Relaxed point defects in Sc2ZnN (Cmcm)

Each is one defect in a periodic cell, named by the atoms that it adds and removes. Nearby atoms may have rearranged, and its site needn't be the most stable one. Unless it was free, the lattice is the bulk crystal's, which may come from another functional.

One interstitial O atom (N18OSc36Zn18), relaxed in r2SCAN with the lattice free:
73
Lattice="9.5523 0 0 -4.7762 -8.5208 0 0 0 -13.3466" pbc="T T T"
Sc 1.595 -6.711 -12.266
N 0 -5.132 -12.253
N 3.19 -5.132 -12.253
N 6.371 -5.13 -12.251
Sc -1.592 -3.604 -12.251
Sc 4.783 -3.604 -12.251
Zn 4.816 -0.703 -12.256
Zn 7.927 -0.703 -12.256
Sc -1.587 -6.722 -12.247
Sc 4.778 -6.722 -12.247
Sc 1.595 -3.611 -12.245
Zn 1.595 -0.705 -12.24
Zn -3.181 -7.872 -10.027
Zn 0.031 -7.876 -10.027
Zn 3.16 -7.876 -10.027
Sc 0.005 -4.981 -10.027
Sc 3.185 -4.981 -10.027
Sc 6.371 -4.981 -10.027
N -1.587 -3.454 -10.027
N 4.778 -3.454 -10.027
N 1.595 -3.448 -10.027
Sc -0.003 -1.863 -10.027
Sc 3.193 -1.863 -10.027
Sc 6.371 -1.871 -10.027
Sc -1.587 -6.722 -7.807
Sc 1.595 -6.711 -7.789
Sc 4.778 -6.722 -7.807
N 0 -5.132 -7.802
N 3.19 -5.132 -7.802
N 6.371 -5.13 -7.804
Sc -1.592 -3.604 -7.803
Sc 1.595 -3.611 -7.81
Sc 4.783 -3.604 -7.803
Zn 1.595 -0.705 -7.815
Zn 4.816 -0.703 -7.799
Zn 7.927 -0.703 -7.799
Zn -3.181 -7.872 -5.574
Zn -0.005 -7.877 -5.582
Zn 3.195 -7.877 -5.582
Sc -0.001 -4.969 -5.573
Sc 3.191 -4.969 -5.573
Sc 6.371 -4.987 -5.599
N 1.595 -3.452 -5.582
N -1.591 -3.446 -5.584
N 4.781 -3.446 -5.584
Sc 0.03 -1.87 -5.627
Sc 3.161 -1.87 -5.627
Sc 6.371 -1.872 -5.467
Sc -1.594 -6.669 -3.354
Sc 1.595 -6.712 -3.354
Sc 4.784 -6.669 -3.354
N 0.015 -5.116 -3.354
N 3.176 -5.116 -3.354
N 6.371 -5.12 -3.354
Sc -1.63 -3.578 -3.354
Sc 1.595 -3.581 -3.354
Sc 4.821 -3.578 -3.354
O 6.371 -2.091 -3.354
Zn 1.595 -0.695 -3.354
Zn 4.473 -0.646 -3.354
Zn 8.27 -0.646 -3.354
Sc 6.371 -1.872 -1.241
Zn -3.181 -7.872 -1.134
Zn -0.005 -7.877 -1.126
Zn 3.195 -7.877 -1.126
Sc -0.001 -4.969 -1.134
Sc 3.191 -4.969 -1.134
Sc 6.371 -4.987 -1.109
N 1.595 -3.452 -1.126
N -1.591 -3.446 -1.124
N 4.781 -3.446 -1.124
Sc 0.03 -1.87 -1.081
Sc 3.161 -1.87 -1.081
